Relaxed structures from a DFT study of these cases:
- tetrakis(dimethylamido)titanium adsorbed on a full inhibitor layer of acetylacetone (enol) (bound by Hacac → C5H7O2* + ½ H2; 2.5 per nm²) on bare Ru(0001)
- the reaction [C5H6O2]H* + Ti(NMe2)4 → [C5H6O2]Ti(NMe2)3* + HNMe2 (Ti(NMe2)4 = tetrakis(dimethylamido)titanium) at a full inhibitor layer of acetylacetone (enol) (bound by Hacac → C5H7O2* + ½ H2; 2.5 per nm²) on bare Ru(0001)
- the reaction Ti(NMe2)4 → C8H23N4Ti* + H* (by C-H scission; Ti(NMe2)4 = tetrakis(dimethylamido)titanium) at a full inhibitor layer of acetylacetone (enol) (bound by Hacac → C5H7O2* + ½ H2; 2.5 per nm²) on bare Ru(0001)
- the reaction Ti(NMe2)4 → Ti(NMe2)3* + NMe2* (Ti(NMe2)4 = tetrakis(dimethylamido)titanium) at a full inhibitor layer of acetylacetone (enol) (bound by Hacac → C5H7O2* + ½ H2; 2.5 per nm²) on bare Ru(0001)
- tetrakis(dimethylamido)titanium adsorbed on a full inhibitor layer of acetylacetone (enol) (bound by Hacac → C5H7O2* + ½ H2; 2.5 per nm²), less one molecule per cell, on bare Ru(0001)
- the reaction [C5H6O2]H* + Ti(NMe2)4 → [C5H6O2]Ti(NMe2)3* + HNMe2 (Ti(NMe2)4 = tetrakis(dimethylamido)titanium) at a full inhibitor layer of acetylacetone (enol) (bound by Hacac → C5H7O2* + ½ H2; 2.5 per nm²), less one molecule per cell, on bare Ru(0001)
- the reaction Ti(NMe2)4 → C8H23N4Ti* + H* (by C-H scission; Ti(NMe2)4 = tetrakis(dimethylamido)titanium) at a full inhibitor layer of acetylacetone (enol) (bound by Hacac → C5H7O2* + ½ H2; 2.5 per nm²), less one molecule per cell, on bare Ru(0001)
- the reaction Ti(NMe2)4 → Ti(NMe2)3* + NMe2* (Ti(NMe2)4 = tetrakis(dimethylamido)titanium) at a full inhibitor layer of acetylacetone (enol) (bound by Hacac → C5H7O2* + ½ H2; 2.5 per nm²), less one molecule per cell, on bare Ru(0001)

They can include metastable forms and reference structures, such as a clean host or a free molecule. Learned potentials proposed many of the starting structures, and made any amorphous part.

A slab (C23H45N4O6Ru100Ti), relaxed in r2SCAN+rVV10 with the first 50 atoms held:
179
Lattice="13.485 0 0 -6.7425 11.6784 0 0 0 27.5" pbc="T T F"
Ru 0 1.557 6
Ru 2.697 1.557 6
Ru 5.394 1.557 6
Ru 8.091 1.557 6
Ru 10.788 1.557 6
Ru -1.349 3.893 6
Ru 1.348 3.893 6
Ru 4.045 3.893 6
Ru 6.742 3.893 6
Ru 9.439 3.893 6
Ru -2.697 6.229 6
Ru 0 6.229 6
Ru 2.697 6.229 6
Ru 5.394 6.229 6
Ru 8.091 6.229 6
Ru -4.046 8.564 6
Ru -1.349 8.564 6
Ru 1.348 8.564 6
Ru 4.045 8.564 6
Ru 6.742 8.564 6
Ru -5.394 10.9 6
Ru -2.697 10.9 6
Ru 0 10.9 6
Ru 2.697 10.9 6
Ru 5.394 10.9 6
Ru 1.348 0.779 8.126
Ru 4.045 0.779 8.126
Ru 6.742 0.779 8.126
Ru 9.439 0.779 8.126
Ru 12.136 0.779 8.126
Ru 0 3.114 8.126
Ru 2.697 3.114 8.126
Ru 5.394 3.114 8.126
Ru 8.091 3.114 8.126
Ru 10.788 3.114 8.126
Ru -1.349 5.45 8.126
Ru 1.348 5.45 8.126
Ru 4.045 5.45 8.126
Ru 6.742 5.45 8.126
Ru 9.439 5.45 8.126
Ru -2.697 7.786 8.126
Ru 0 7.786 8.126
Ru 2.697 7.786 8.126
Ru 5.394 7.786 8.126
Ru 8.091 7.786 8.126
Ru -4.046 10.121 8.126
Ru -1.349 10.121 8.126
Ru 1.348 10.121 8.126
Ru 4.045 10.121 8.126
Ru 6.742 10.121 8.126
Ru 5.385 1.557 10.249
Ru 10.786 1.551 10.249
Ru -1.344 3.893 10.245
Ru 1.345 3.905 10.232
Ru 4.044 3.893 10.243
Ru 6.756 3.9 10.239
Ru -2.711 6.229 10.249
Ru 2.704 6.224 10.241
Ru 5.399 6.227 10.233
Ru 1.351 8.571 10.245
Ru 0.005 10.913 10.241
Ru 2.714 10.903 10.223
Ru 0 1.551 10.251
Ru 2.703 1.551 10.261
Ru 8.101 1.551 10.257
Ru 9.441 3.897 10.251
Ru 0.007 6.223 10.256
Ru 8.091 6.239 10.252
Ru -4.056 8.556 10.263
Ru -1.355 8.57 10.25
Ru 4.043 8.558 10.274
Ru 6.743 8.562 10.273
Ru -5.395 10.904 10.251
Ru -2.708 10.92 10.262
Ru 5.379 10.903 10.256
Ru 1.309 0.783 12.288
Ru 6.702 0.771 12.292
Ru 12.172 0.769 12.292
Ru 0.003 3.089 12.272
Ru 2.669 3.118 12.279
Ru 5.415 3.128 12.268
Ru 8.093 3.105 12.312
Ru 10.84 3.103 12.272
Ru -1.331 5.433 12.268
Ru 6.743 5.419 12.27
Ru 9.477 5.414 12.347
Ru -2.658 7.769 12.293
Ru -0.017 7.796 12.254
Ru 2.673 7.807 12.302
Ru 5.378 7.768 12.325
Ru -4.047 10.125 12.305
Ru -1.352 10.137 12.266
Ru 1.31 10.1 12.313
Ru 4.069 10.128 12.29
Ru 6.695 10.147 12.293
Ru 4.094 5.392 12.423
Ru 1.299 5.463 12.368
Ru 8.05 7.826 12.441
Ru 3.995 0.803 12.458
Ru 9.502 0.801 12.458
H 4.091 2.41 13.293
O 6.822 0.64 14.389
C 9.43 1.723 14.445
C 4.802 5.804 14.436
C 2.314 6.246 14.443
O 2.575 7.557 14.402
O -2.77 7.664 14.412
C 1.092 11.456 14.434
O 8.326 2.622 14.493
H 1.849 2.718 14.532
C 3.453 5.35 14.502
C 9.821 5.463 14.511
C 0.977 5.775 14.544
C -3.849 6.873 14.461
O 5.051 7.201 14.532
C 8.164 8.894 14.459
H -3.391 8.981 14.538
O -4.157 9.675 14.458
C 0.828 10.055 14.452
C 9.17 0.32 14.557
H 7.526 1.996 14.571
H 11.074 3.153 14.619
H 6.85 5.04 14.583
C 8.332 7.489 14.577
H 4.113 7.59 14.596
C 3.759 0.659 14.725
H -0.202 9.798 14.712
H 6.804 10.572 14.665
H -2.658 5.182 14.817
H 0.233 6.523 14.815
H -3.745 11.567 14.779
H 4.764 0.295 14.937
H 3.292 4.345 14.873
H 1.57 9.397 14.893
H 0.818 4.797 14.986
H 9.038 4.867 14.97
H 7.529 6.918 15.018
H 3.195 11.358 14.978
C 10.632 2.293 15.139
H 5.58 3.933 15.097
C 5.874 4.985 15.092
H 11.413 1.535 15.215
H 6.157 9.001 15.211
C 7.049 9.616 15.152
H 1.361 1.277 15.425
C 2.043 2.142 15.472
N 3.419 1.743 15.561
H 10.343 2.636 16.141
H 6.019 5.323 16.128
H 7.389 9.865 16.166
H 1.746 2.774 16.318
H 7.854 1.602 16.839
H 0.045 11.127 16.946
H 2.52 4.755 16.992
H -4.02 11.188 16.989
Ti 4.13 2.049 17.347
H 6.957 3.064 17.269
H 3.831 5.849 17.442
N 5.871 1.272 17.458
C 7.108 2.014 17.532
H -1.601 10.985 17.578
C -0.664 11.537 17.678
C 3.25 4.974 17.772
N 4.095 3.835 18.039
H -5.439 11.449 18.019
C -4.337 11.423 18.008
N 2.964 1.001 18.454
H 7.551 1.974 18.541
H 2.696 5.273 18.675
H -4.029 10.588 18.657
H -0.258 11.337 18.682
H 5.702 4.894 18.932
C 4.984 4.09 19.157
H 5.557 3.196 19.416
C 2.549 1.324 19.799
H 1.452 1.388 19.878
H 2.963 2.282 20.113
H 4.421 4.395 20.051
H 2.878 0.557 20.518

A slab (C23H45N4O6Ru100Ti), relaxed in r2SCAN+rVV10 with the first 50 atoms held:
179
Lattice="13.485 0 0 -6.7425 11.6784 0 0 0 27.5" pbc="T T F"
Ru 0 1.557 6
Ru 2.697 1.557 6
Ru 5.394 1.557 6
Ru 8.091 1.557 6
Ru 10.788 1.557 6
Ru -1.349 3.893 6
Ru 1.348 3.893 6
Ru 4.045 3.893 6
Ru 6.742 3.893 6
Ru 9.439 3.893 6
Ru -2.697 6.229 6
Ru 0 6.229 6
Ru 2.697 6.229 6
Ru 5.394 6.229 6
Ru 8.091 6.229 6
Ru -4.046 8.564 6
Ru -1.349 8.564 6
Ru 1.348 8.564 6
Ru 4.045 8.564 6
Ru 6.742 8.564 6
Ru -5.394 10.9 6
Ru -2.697 10.9 6
Ru 0 10.9 6
Ru 2.697 10.9 6
Ru 5.394 10.9 6
Ru 1.348 0.779 8.126
Ru 4.045 0.779 8.126
Ru 6.742 0.779 8.126
Ru 9.439 0.779 8.126
Ru 12.136 0.779 8.126
Ru 0 3.114 8.126
Ru 2.697 3.114 8.126
Ru 5.394 3.114 8.126
Ru 8.091 3.114 8.126
Ru 10.788 3.114 8.126
Ru -1.349 5.45 8.126
Ru 1.348 5.45 8.126
Ru 4.045 5.45 8.126
Ru 6.742 5.45 8.126
Ru 9.439 5.45 8.126
Ru -2.697 7.786 8.126
Ru 0 7.786 8.126
Ru 2.697 7.786 8.126
Ru 5.394 7.786 8.126
Ru 8.091 7.786 8.126
Ru -4.046 10.121 8.126
Ru -1.349 10.121 8.126
Ru 1.348 10.121 8.126
Ru 4.045 10.121 8.126
Ru 6.742 10.121 8.126
Ru 5.392 1.561 10.247
Ru 1.349 3.899 10.244
Ru 6.756 3.902 10.238
Ru 2.702 6.223 10.243
Ru 5.399 6.224 10.234
Ru -1.353 8.568 10.244
Ru 1.35 8.574 10.246
Ru -5.401 10.901 10.24
Ru -2.712 10.902 10.243
Ru 0.012 10.908 10.234
Ru 2.711 10.906 10.226
Ru 10.785 1.55 10.255
Ru 0.005 1.556 10.256
Ru 2.676 1.557 10.252
Ru 8.102 1.551 10.257
Ru -1.346 3.894 10.252
Ru 4.038 3.898 10.252
Ru 9.438 3.899 10.254
Ru -2.71 6.229 10.251
Ru 0.007 6.219 10.257
Ru 8.089 6.241 10.255
Ru -4.052 8.555 10.259
Ru 4.044 8.557 10.27
Ru 6.746 8.568 10.28
Ru 5.388 10.911 10.254
Ru 4.048 0.797 12.28
Ru 6.696 0.77 12.278
Ru 12.145 0.765 12.287
Ru -0.009 3.112 12.286
Ru 2.704 3.1 12.296
Ru 5.395 3.103 12.269
Ru 8.081 3.111 12.314
Ru 10.826 3.103 12.273
Ru -1.334 5.43 12.269
Ru 6.743 5.428 12.275
Ru 9.477 5.42 12.348
Ru -2.654 7.781 12.296
Ru -0.015 7.787 12.253
Ru 2.682 7.82 12.294
Ru 5.383 7.769 12.323
Ru -4.026 10.118 12.295
Ru -1.359 10.139 12.254
Ru 1.301 10.103 12.318
Ru 4.072 10.135 12.285
Ru 6.687 10.14 12.296
Ru 4.09 5.391 12.428
Ru 1.3 5.478 12.376
Ru 1.319 0.786 12.453
Ru 9.493 0.81 12.484
Ru 8.057 7.834 12.452
H 4.164 2.382 13.389
H 1.204 0.253 14.148
O 6.726 0.628 14.382
C 2.046 1.096 14.396
C 4.787 5.802 14.436
C 2.318 6.341 14.44
O 2.631 7.638 14.398
O -2.755 7.705 14.417
C 1.002 11.447 14.437
C 9.331 1.725 14.47
H 7.426 1.999 14.549
O 8.226 2.625 14.501
H 0.305 3.147 14.481
C 3.416 5.396 14.5
C 9.838 5.494 14.51
C 0.959 5.938 14.529
C -3.827 6.909 14.465
O 5.074 7.195 14.529
C 8.166 8.926 14.452
H -3.396 9.059 14.541
O -4.163 9.741 14.465
C 0.755 10.045 14.451
C 9.075 0.32 14.568
H 2.994 0.586 14.59
H 6.818 5.019 14.631
C 8.355 7.521 14.584
H 4.145 7.613 14.589
H 6.533 10.403 14.596
H 11.015 3.102 14.694
H -0.275 9.767 14.69
H -2.642 5.204 14.814
H 0.254 6.735 14.768
H 3.189 4.396 14.854
H 1.504 9.396 14.892
H 9.051 4.907 14.975
H 0.75 4.999 15.025
H 7.555 6.944 15.028
H 3.095 11.361 15.005
H 5.536 3.921 15.119
C 5.833 4.972 15.121
H -0.389 1.692 15.191
C 10.497 2.289 15.22
C 7.028 9.599 15.166
H 11.219 1.492 15.388
C 0.37 2.46 15.362
H 6.265 8.87 15.43
N 1.677 1.874 15.452
H -1.741 11.477 15.658
H 7.433 10.071 16.07
H 10.155 2.682 16.185
H 5.963 5.315 16.157
H 0.13 3.036 16.261
H -3.26 10.937 16.394
H 6.143 1.818 16.646
C -2.294 11.412 16.603
H 3.58 3.968 16.928
N 4.262 1.05 17.194
Ti 2.448 1.536 17.293
H -1.741 10.749 17.284
H 2.271 5.062 17.388
C 5.506 1.7 17.533
H 6.207 11.203 17.698
H -0.329 1.281 17.756
C 2.937 4.27 17.76
H 5.321 2.683 17.966
N 1.425 0.186 18.161
C -0.015 0.342 18.219
H 6.071 1.106 18.265
N 2.197 3.135 18.271
H -5.309 9.754 18.31
H 3.586 4.707 18.533
C -4.876 10.642 18.794
H -3.79 10.557 18.754
H 0.622 4.235 19.14
H 13.113 0.349 19.259
C 1.364 3.465 19.4
H 0.835 2.581 19.755
H -5.179 10.616 19.85
H 1.963 3.86 20.232

A slab (C15H21O6Ru100), relaxed in r2SCAN+rVV10 with the first 50 atoms held:
142
Lattice="13.485 0 0 -6.7425 11.6784 0 0 0 25" pbc="T T F"
Ru 0 1.557 6
Ru 2.697 1.557 6
Ru 5.394 1.557 6
Ru 8.091 1.557 6
Ru 10.788 1.557 6
Ru -1.349 3.893 6
Ru 1.348 3.893 6
Ru 4.045 3.893 6
Ru 6.742 3.893 6
Ru 9.439 3.893 6
Ru -2.697 6.229 6
Ru 0 6.229 6
Ru 2.697 6.229 6
Ru 5.394 6.229 6
Ru 8.091 6.229 6
Ru -4.046 8.564 6
Ru -1.349 8.564 6
Ru 1.348 8.564 6
Ru 4.045 8.564 6
Ru 6.742 8.564 6
Ru -5.394 10.9 6
Ru -2.697 10.9 6
Ru 0 10.9 6
Ru 2.697 10.9 6
Ru 5.394 10.9 6
Ru 1.348 0.779 8.126
Ru 4.045 0.779 8.126
Ru 6.742 0.779 8.126
Ru 9.439 0.779 8.126
Ru 12.136 0.779 8.126
Ru 0 3.114 8.126
Ru 2.697 3.114 8.126
Ru 5.394 3.114 8.126
Ru 8.091 3.114 8.126
Ru 10.788 3.114 8.126
Ru -1.349 5.45 8.126
Ru 1.348 5.45 8.126
Ru 4.045 5.45 8.126
Ru 6.742 5.45 8.126
Ru 9.439 5.45 8.126
Ru -2.697 7.786 8.126
Ru 0 7.786 8.126
Ru 2.697 7.786 8.126
Ru 5.394 7.786 8.126
Ru 8.091 7.786 8.126
Ru -4.046 10.121 8.126
Ru -1.349 10.121 8.126
Ru 1.348 10.121 8.126
Ru 4.045 10.121 8.126
Ru 6.742 10.121 8.126
Ru 5.391 1.561 10.25
Ru -1.345 3.893 10.246
Ru 1.354 3.896 10.241
Ru 4.044 3.896 10.243
Ru 2.706 6.221 10.245
Ru 5.397 6.226 10.239
Ru -1.354 8.568 10.247
Ru 1.352 8.572 10.247
Ru -2.705 10.905 10.249
Ru 0.012 10.913 10.242
Ru 2.713 10.904 10.226
Ru 0.003 1.554 10.254
Ru 2.692 1.553 10.252
Ru 8.098 1.551 10.261
Ru 10.787 1.552 10.253
Ru 6.749 3.895 10.25
Ru 9.439 3.898 10.257
Ru -2.711 6.229 10.251
Ru 0.008 6.218 10.257
Ru 8.09 6.241 10.262
Ru -4.053 8.56 10.257
Ru 4.044 8.558 10.274
Ru 6.743 8.566 10.28
Ru -5.399 10.9 10.252
Ru 5.382 10.905 10.259
Ru 1.338 0.805 12.292
Ru 4.014 0.811 12.282
Ru 6.69 0.781 12.295
Ru 12.169 0.774 12.292
Ru 0.016 3.083 12.286
Ru 2.704 3.068 12.282
Ru 5.374 3.094 12.267
Ru 8.089 3.11 12.321
Ru 10.839 3.106 12.278
Ru -1.332 5.433 12.27
Ru 6.747 5.424 12.278
Ru -2.656 7.78 12.296
Ru -0.012 7.789 12.252
Ru 2.673 7.806 12.304
Ru 5.375 7.771 12.329
Ru -1.354 10.139 12.261
Ru 1.306 10.101 12.315
Ru 4.067 10.13 12.291
Ru -4.033 10.155 12.312
Ru 6.696 10.157 12.308
Ru 4.089 5.374 12.432
Ru 9.476 5.425 12.35
Ru 1.3 5.454 12.361
Ru 8.066 7.827 12.425
Ru 9.494 0.803 12.461
O 6.766 0.651 14.399
C 4.802 5.803 14.434
C 2.31 6.234 14.444
O 2.564 7.546 14.4
O -2.755 7.719 14.409
C 0.773 10.064 14.444
C 1.034 11.466 14.442
C 9.394 1.719 14.458
O 8.298 2.624 14.508
C 3.452 5.341 14.517
C 9.796 5.532 14.513
C 0.977 5.751 14.539
C -3.844 6.951 14.462
O 5.042 7.203 14.53
C 8.206 9.005 14.465
O -4.124 9.795 14.477
C 9.119 0.321 14.56
H 7.494 2.006 14.584
H 11.014 3.169 14.619
H 6.864 5.083 14.553
H 4.103 7.588 14.6
C 8.35 7.596 14.576
H -3.365 9.116 14.557
H 6.771 10.642 14.557
H -0.259 9.805 14.699
H -2.692 5.234 14.832
H 0.226 6.489 14.813
H 3.277 4.342 14.903
H 1.513 9.404 14.888
H 0.833 4.769 14.978
H 9.001 4.958 14.982
H 7.531 7.043 15.014
H 3.137 11.349 14.981
C 10.602 2.29 15.137
H 5.631 3.946 15.089
C 5.895 5.005 15.077
C 7.057 9.722 15.099
H 11.396 1.546 15.185
H 6.193 9.071 15.191
H 10.332 2.616 16.15
H 6.058 5.351 16.106
H 7.377 10.061 16.092

A slab (C23H45N4O6Ru100Ti), relaxed in r2SCAN+rVV10 with the first 50 atoms held:
179
Lattice="13.485 0 0 -6.7425 11.6784 0 0 0 27.5" pbc="T T F"
Ru 0 1.557 6
Ru 2.697 1.557 6
Ru 5.394 1.557 6
Ru 8.091 1.557 6
Ru 10.788 1.557 6
Ru -1.349 3.893 6
Ru 1.348 3.893 6
Ru 4.045 3.893 6
Ru 6.742 3.893 6
Ru 9.439 3.893 6
Ru -2.697 6.229 6
Ru 0 6.229 6
Ru 2.697 6.229 6
Ru 5.394 6.229 6
Ru 8.091 6.229 6
Ru -4.046 8.564 6
Ru -1.349 8.564 6
Ru 1.348 8.564 6
Ru 4.045 8.564 6
Ru 6.742 8.564 6
Ru -5.394 10.9 6
Ru -2.697 10.9 6
Ru 0 10.9 6
Ru 2.697 10.9 6
Ru 5.394 10.9 6
Ru 1.348 0.779 8.126
Ru 4.045 0.779 8.126
Ru 6.742 0.779 8.126
Ru 9.439 0.779 8.126
Ru 12.136 0.779 8.126
Ru 0 3.114 8.126
Ru 2.697 3.114 8.126
Ru 5.394 3.114 8.126
Ru 8.091 3.114 8.126
Ru 10.788 3.114 8.126
Ru -1.349 5.45 8.126
Ru 1.348 5.45 8.126
Ru 4.045 5.45 8.126
Ru 6.742 5.45 8.126
Ru 9.439 5.45 8.126
Ru -2.697 7.786 8.126
Ru 0 7.786 8.126
Ru 2.697 7.786 8.126
Ru 5.394 7.786 8.126
Ru 8.091 7.786 8.126
Ru -4.046 10.121 8.126
Ru -1.349 10.121 8.126
Ru 1.348 10.121 8.126
Ru 4.045 10.121 8.126
Ru 6.742 10.121 8.126
Ru 10.803 1.56 10.244
Ru -1.363 3.9 10.233
Ru 4.048 3.889 10.247
Ru 6.739 3.89 10.241
Ru 9.44 3.898 10.249
Ru 2.706 6.222 10.244
Ru 5.397 6.227 10.233
Ru -4.052 8.56 10.249
Ru -1.358 8.568 10.243
Ru 1.353 8.572 10.238
Ru -2.706 10.912 10.247
Ru 0.001 10.914 10.234
Ru 2.71 10.892 10.233
Ru 0.009 1.533 10.251
Ru 2.69 1.56 10.273
Ru 5.406 1.553 10.274
Ru 8.083 1.557 10.255
Ru 1.372 3.905 10.256
Ru -2.711 6.226 10.251
Ru 0.011 6.221 10.256
Ru 8.094 6.237 10.255
Ru 4.045 8.561 10.26
Ru 6.741 8.563 10.285
Ru -5.401 10.905 10.261
Ru 5.398 10.904 10.262
Ru -0.011 7.788 12.242
Ru 1.369 0.811 12.334
Ru 4.018 0.816 12.302
Ru 9.442 0.752 12.257
Ru 0.041 3.112 12.252
Ru 2.713 3.068 12.314
Ru 5.426 3.09 12.289
Ru 8.063 3.123 12.276
Ru 10.811 3.069 12.321
Ru -1.338 5.45 12.267
Ru 6.755 5.404 12.269
Ru -2.667 7.765 12.29
Ru 2.675 7.825 12.302
Ru 5.363 7.77 12.323
Ru -4.031 10.142 12.298
Ru -1.34 10.123 12.279
Ru 1.321 10.12 12.323
Ru 4.03 10.132 12.283
Ru 6.703 10.156 12.325
Ru 6.774 0.801 12.376
Ru 12.113 0.828 12.367
Ru 4.105 5.384 12.416
Ru 9.467 5.395 12.363
Ru 1.298 5.472 12.375
Ru 8.066 7.809 12.41
N 11.473 2.009 14.043
C -0.021 9.738 14.062
H -1.15 10.016 14.129
H -0.307 3.28 14.298
H 6.559 10.507 14.267
H 9.633 0.973 14.388
C 4.743 5.828 14.435
C 2.249 6.296 14.418
O 2.508 7.61 14.407
O -2.792 7.668 14.412
C 8.166 8.944 14.389
O 7.09 0.375 14.502
C 3.384 5.392 14.458
C 9.76 5.472 14.535
C 0.926 5.792 14.543
C -3.88 6.892 14.466
O 4.998 7.226 14.538
H -3.405 9.03 14.54
O -4.157 9.731 14.465
H 4.876 0.847 14.636
C 8.309 7.537 14.557
H 4.065 7.626 14.592
H 0.101 8.765 14.551
H 6.776 5.088 14.696
C 0.69 10.806 14.731
H 3.187 4.382 14.8
H -2.732 5.152 14.846
H 0.152 6.507 14.815
H 3.245 0.198 14.868
C 10.487 1.413 14.931
C -1.012 2.649 14.867
C 6.977 9.676 14.911
H 0.833 4.82 15.015
H 8.953 4.912 15.001
H 7.485 6.989 14.991
H 5.501 3.961 15.115
C 5.779 5.016 15.152
H 6.169 8.994 15.157
C 4.158 0.526 15.406
H -0.408 1.887 15.392
H 10.925 0.594 15.52
H 10.067 2.167 15.61
H -1.478 3.312 15.611
H 7.296 10.258 15.777
C 1.569 10.51 15.831
H 7.663 1.078 15.868
H 1.928 9.493 15.927
H -2.182 11.313 15.909
Ti 2.042 1.769 16.036
H 5.86 5.344 16.199
N 3.859 1.59 16.338
O 8.15 1.012 16.739
H 5.786 2.366 16.663
C 1.868 11.43 16.785
H 3.549 4.206 16.875
N 1.609 3.37 16.991
N 1.274 0.333 17.062
H 12.722 0.924 17.058
H 2.244 5.379 17.071
C 4.943 1.936 17.217
C 2.591 4.378 17.359
H -0.042 4.608 17.406
H -3.637 10.998 17.361
H -0.374 2.876 17.539
H 6.264 10.926 17.506
C -0.077 0.268 17.591
H -5.08 10.015 17.629
H 5.323 1.039 17.724
C 0.379 3.64 17.712
C -4.652 11.021 17.747
H 10.296 0.168 18.008
H 4.616 2.651 17.971
H 3.075 10.132 17.976
C 2.705 11.156 17.981
H 2.745 4.379 18.448
H -0.1 0.537 18.657
H 0.567 3.69 18.794
H -4.608 11.23 18.825
H 2.129 11.327 18.895

A slab (C23H45N4O6Ru100Ti), relaxed in r2SCAN+rVV10 with the first 50 atoms held:
179
Lattice="13.485 0 0 -6.7425 11.6784 0 0 0 27.5" pbc="T T F"
Ru 0 1.557 6
Ru 2.697 1.557 6
Ru 5.394 1.557 6
Ru 8.091 1.557 6
Ru 10.788 1.557 6
Ru -1.349 3.893 6
Ru 1.348 3.893 6
Ru 4.045 3.893 6
Ru 6.742 3.893 6
Ru 9.439 3.893 6
Ru -2.697 6.229 6
Ru 0 6.229 6
Ru 2.697 6.229 6
Ru 5.394 6.229 6
Ru 8.091 6.229 6
Ru -4.046 8.564 6
Ru -1.349 8.564 6
Ru 1.348 8.564 6
Ru 4.045 8.564 6
Ru 6.742 8.564 6
Ru -5.394 10.9 6
Ru -2.697 10.9 6
Ru 0 10.9 6
Ru 2.697 10.9 6
Ru 5.394 10.9 6
Ru 1.348 0.779 8.126
Ru 4.045 0.779 8.126
Ru 6.742 0.779 8.126
Ru 9.439 0.779 8.126
Ru 12.136 0.779 8.126
Ru 0 3.114 8.126
Ru 2.697 3.114 8.126
Ru 5.394 3.114 8.126
Ru 8.091 3.114 8.126
Ru 10.788 3.114 8.126
Ru -1.349 5.45 8.126
Ru 1.348 5.45 8.126
Ru 4.045 5.45 8.126
Ru 6.742 5.45 8.126
Ru 9.439 5.45 8.126
Ru -2.697 7.786 8.126
Ru 0 7.786 8.126
Ru 2.697 7.786 8.126
Ru 5.394 7.786 8.126
Ru 8.091 7.786 8.126
Ru -4.046 10.121 8.126
Ru -1.349 10.121 8.126
Ru 1.348 10.121 8.126
Ru 4.045 10.121 8.126
Ru 6.742 10.121 8.126
Ru 10.804 1.559 10.241
Ru -1.36 3.899 10.231
Ru 4.048 3.889 10.247
Ru 6.738 3.89 10.241
Ru 9.436 3.898 10.242
Ru -2.713 6.226 10.246
Ru 2.707 6.224 10.241
Ru 5.4 6.228 10.232
Ru 8.09 6.236 10.247
Ru -1.358 8.569 10.24
Ru 1.355 8.574 10.239
Ru -2.71 10.912 10.248
Ru 0.001 10.914 10.234
Ru 2.712 10.894 10.235
Ru 0.008 1.534 10.259
Ru 2.69 1.562 10.276
Ru 5.404 1.553 10.274
Ru 8.083 1.557 10.253
Ru 1.371 3.903 10.257
Ru 0.013 6.223 10.253
Ru -4.054 8.56 10.253
Ru 4.046 8.562 10.263
Ru 6.743 8.567 10.286
Ru -5.402 10.904 10.263
Ru 5.4 10.907 10.266
Ru -0.008 7.789 12.239
Ru 1.364 0.805 12.348
Ru 4.014 0.815 12.303
Ru 9.443 0.753 12.259
Ru 0.044 3.112 12.258
Ru 2.711 3.067 12.321
Ru 5.425 3.088 12.29
Ru 8.06 3.124 12.273
Ru 10.809 3.072 12.301
Ru 6.758 5.408 12.269
Ru -1.334 5.451 12.26
Ru -2.663 7.759 12.28
Ru 2.678 7.828 12.3
Ru 5.372 7.776 12.328
Ru -4.034 10.134 12.308
Ru -1.338 10.125 12.278
Ru 1.319 10.122 12.322
Ru 4.042 10.134 12.288
Ru 6.699 10.167 12.316
Ru 6.77 0.801 12.374
Ru 12.114 0.828 12.398
Ru 4.107 5.386 12.404
Ru 9.473 5.387 12.355
Ru 1.298 5.476 12.371
Ru 8.065 7.829 12.43
N 11.428 2.054 14.045
C -0.021 9.75 14.068
H -1.151 10.021 14.129
H -0.372 3.348 14.301
H 9.593 0.991 14.362
C 3.366 5.393 14.437
C 4.73 5.808 14.432
C 2.241 6.311 14.407
O -2.722 7.6 14.392
O 2.516 7.622 14.403
C 8.215 8.842 14.412
O 7.073 0.39 14.503
C 9.846 5.396 14.516
C 0.912 5.822 14.531
C -3.801 6.811 14.453
O 5 7.201 14.539
H -3.355 8.987 14.535
O -4.118 9.66 14.469
H 6.785 10.476 14.544
C 8.384 7.438 14.555
H 4.075 7.615 14.596
H 0.105 8.781 14.561
H 6.751 5.04 14.708
C 0.677 10.825 14.742
H 3.214 0.163 14.833
H 4.905 0.661 14.761
H 3.152 4.382 14.764
H -2.637 5.08 14.798
H 0.147 6.549 14.797
C 10.377 1.541 14.913
C -1.094 2.743 14.878
H 9.051 4.828 14.993
H 0.806 4.856 15.013
H 7.575 6.874 14.997
H 5.458 3.927 15.114
H 6.201 8.884 15.132
C 7.066 9.534 15.055
C 5.749 4.979 15.156
H 9.878 2.36 15.445
C 4.087 0.445 15.459
H -0.518 2.03 15.482
H 10.77 0.827 15.646
H -1.589 3.441 15.568
Ti 1.997 1.779 15.847
C 1.55 10.537 15.846
H 7.63 1.101 15.869
H 1.913 9.523 15.951
H 7.398 9.843 16.047
H -2.404 11.231 16.053
H 12.677 0.257 16.164
H 5.824 5.303 16.204
N 3.779 1.582 16.298
O 8.112 1.042 16.743
H 5.703 2.304 16.745
H 3.536 4.242 16.775
C 1.835 11.463 16.8
N 1.158 0.422 16.93
N 1.612 3.37 16.862
H 2.215 5.385 17.037
C 13.221 0.168 17.103
C 4.809 1.913 17.245
C 2.579 4.375 17.269
H -0.343 2.804 17.446
H -0.019 4.539 17.5
H 6.312 10.826 17.466
C 0.419 3.545 17.671
H 12.768 0.841 17.846
H 5.124 1.016 17.795
H -3.782 11.607 17.914
H 4.454 2.652 17.961
H 3.037 10.176 18.008
H -5.039 10.359 17.993
C 2.656 11.195 18.009
C -4.853 11.443 18.002
H 10.24 0.216 18.05
H 2.74 4.326 18.356
H 0.658 3.472 18.741
H 2.064 11.36 18.913
H 1.568 0.139 18.985
